Crystal record: Cd2InSbO2 (I4/mmm)

This crystal was derived from Mg2ScPO2 (I4/mmm; itself a randomly generated crystal) by replacing Sc by In, then replacing Mg by Cd, then replacing P by Sb.

Method
Structure relaxed by PBEsol in the program VASP. Relaxed separately: the machine-learned potential MACE-MPA-0.

Computing times, on virtual CPUs of a shared server
Method | k-points | One run
PBEsol (VASP) | 9×9×9 | 2.2 min on 1 CPU
r2SCAN (VASP) | 9×9×9 | 3.9 min on 2 CPUs
MACE-MPA-0 | n/a | under 1 s on 1 CPU
One run is the wall time to compute the 6-atom cell from scratch, at fixed geometry with those k-points, plus any analysis of its bands, orbitals and charges, which differs between methods.

A machine-learned potential finds that this structure, once disturbed, distorts and gains at least 66 meV per atom. The density of states is a broadened average over interpolated bands, and can be 20% or more from the value at the Fermi level itself.

Structure
Tetragonal, I4/mmm (No. 139), with a = 4.340 Å, c = 11.739 Å
O 4e (0, 0, 0.3115)
Cd 4d (0, 1/2, 1/4)
Sb 2a (0, 0, 0)
In 2b (0, 0, 1/2)

Stability
At 0 K, MACE-MPA-0 finds a vibration that is very soft or unstable.

Properties
Property | Method and value
Formation energy (eV/atom) | PBEsol gives −0.603, MACE-MPA-0 gives −0.655
Volume per atom (Å³) | PBEsol gives 18.43, MACE-MPA-0 gives 18.81
Density of states at E_F (states/eV per atom) | PBEsol gives 0.14

It has no band gap in PBEsol, and the states at the Fermi level are mainly Sb p and O p.